Relaxed structures from a DFT study of interstitial H in WS2 (P63/mmc); 2H polytype, at the measured lattice

They can include metastable forms, forms that only their symmetry keeps from distorting, and reference structures, such as a clean host or a free molecule. Many lattices were held, and may come from another functional. Learned potentials proposed many of the starting structures, and made any amorphous part.

A supercell with the defect (1 H, 80 S and 40 W atoms, charge +1), relaxed in r2SCAN:
121
Lattice="6.306 -10.9223 0 3.153 0 12.323 -11.0355 -8.1917 0" pbc="T T T"
S -3.156 -18.204 1.514
S -4.732 -15.473 1.514
S -1.579 -15.473 1.514
S -6.308 -12.743 1.514
S -3.155 -12.743 1.514
S -0.002 -12.743 1.514
S 3.151 -12.742 1.514
S -7.885 -10.012 1.515
S -4.732 -10.012 1.514
S -1.578 -10.012 1.515
S 1.575 -10.012 1.514
S 4.727 -10.012 1.514
S -6.309 -7.281 1.514
S -3.155 -7.281 1.514
S -0.002 -7.282 1.515
S 3.151 -7.281 1.514
S -4.732 -4.55 1.515
S -1.579 -4.551 1.514
S 1.574 -4.551 1.514
S -0.002 -1.82 1.514
W -4.731 -17.293 3.081
W -1.579 -17.293 3.081
W -6.308 -14.563 3.081
W -3.155 -14.563 3.081
W -0.002 -14.563 3.081
W -7.884 -11.832 3.081
W -4.731 -11.833 3.081
W -1.578 -11.833 3.081
W 1.575 -11.832 3.081
W 4.728 -11.832 3.08
W -9.461 -9.101 3.081
W -6.308 -9.102 3.08
W -3.155 -9.102 3.08
W -0.001 -9.102 3.081
W 3.152 -9.102 3.08
W -4.731 -6.371 3.08
W -1.578 -6.371 3.081
W 1.575 -6.371 3.08
W -3.155 -3.64 3.081
W -0.002 -3.64 3.08
S -3.155 -18.203 4.647
S -4.731 -15.473 4.647
S -1.578 -15.473 4.647
S -6.308 -12.743 4.647
S -3.155 -12.743 4.647
S -0.002 -12.743 4.647
S 3.151 -12.742 4.647
S -7.884 -10.012 4.647
S -4.732 -10.012 4.646
S -1.578 -10.012 4.647
S 1.576 -10.012 4.647
S 4.728 -10.012 4.647
S -6.308 -7.281 4.647
S -3.155 -7.281 4.647
S -0.001 -7.281 4.647
S 3.152 -7.281 4.647
S -4.731 -4.551 4.647
S 1.575 -4.55 4.647
S -1.578 -4.55 4.646
S -0.002 -1.82 4.647
S -1.57 -17.293 7.674
S -3.147 -14.565 7.675
S 0.008 -14.563 7.675
S 3.159 -14.558 7.672
S -4.729 -11.84 7.673
S -1.571 -11.843 7.668
S 1.587 -11.836 7.672
S 4.738 -11.831 7.674
S -6.308 -9.104 7.673
S -3.174 -9.118 7.661
S 0.032 -9.118 7.661
S 3.167 -9.104 7.673
S 6.315 -9.102 7.673
S -4.731 -6.367 7.667
S 1.59 -6.368 7.668
S 4.736 -6.375 7.674
S -1.57 -6.342 7.661
S 0.009 -3.634 7.673
S 3.157 -3.642 7.675
S 1.582 -0.908 7.673
W -1.569 -15.473 9.242
W 1.585 -15.473 9.242
W -3.148 -12.744 9.242
W 0.008 -12.741 9.242
W 3.161 -12.742 9.242
W -4.74 -10.022 9.242
W -1.571 -10.045 9.242
W 1.598 -10.021 9.242
W 4.741 -10.012 9.242
W 7.89 -10.012 9.242
H -1.571 -8.192 9.246
W -6.3 -7.282 9.242
W -3.175 -7.266 9.242
W 0.033 -7.267 9.242
W 3.159 -7.284 9.242
W 6.313 -7.284 9.242
W 1.581 -4.551 9.242
W 4.732 -4.556 9.242
W -1.569 -4.534 9.242
W 0.008 -1.817 9.242
W 3.154 -1.82 9.242
S -1.569 -17.293 10.809
S -3.146 -14.565 10.809
S 0.008 -14.562 10.809
S 3.159 -14.558 10.812
S -4.729 -11.84 10.811
S -1.57 -11.842 10.816
S 1.587 -11.836 10.812
S 4.738 -11.831 10.81
S -6.308 -9.103 10.811
S -3.174 -9.118 10.823
S 0.033 -9.118 10.823
S 3.168 -9.104 10.811
S 6.316 -9.102 10.81
S -4.731 -6.367 10.817
S 1.591 -6.368 10.817
S 4.736 -6.375 10.81
S -1.57 -6.341 10.823
S 0.009 -3.634 10.811
S 3.158 -3.641 10.809
S 1.583 -0.908 10.811
